Relaxed crystal structures

TlAuO2 (R-3m), relaxed in r2SCAN:
{"group": "R-3m", "cell": {"a": 3.478, "c": 18.751}, "sites": [["Tl", "3a", 0, 0, 0], ["Au", "3b", 0, 0, 0.5], ["O", "6c", 0, 0, 0.392]]}
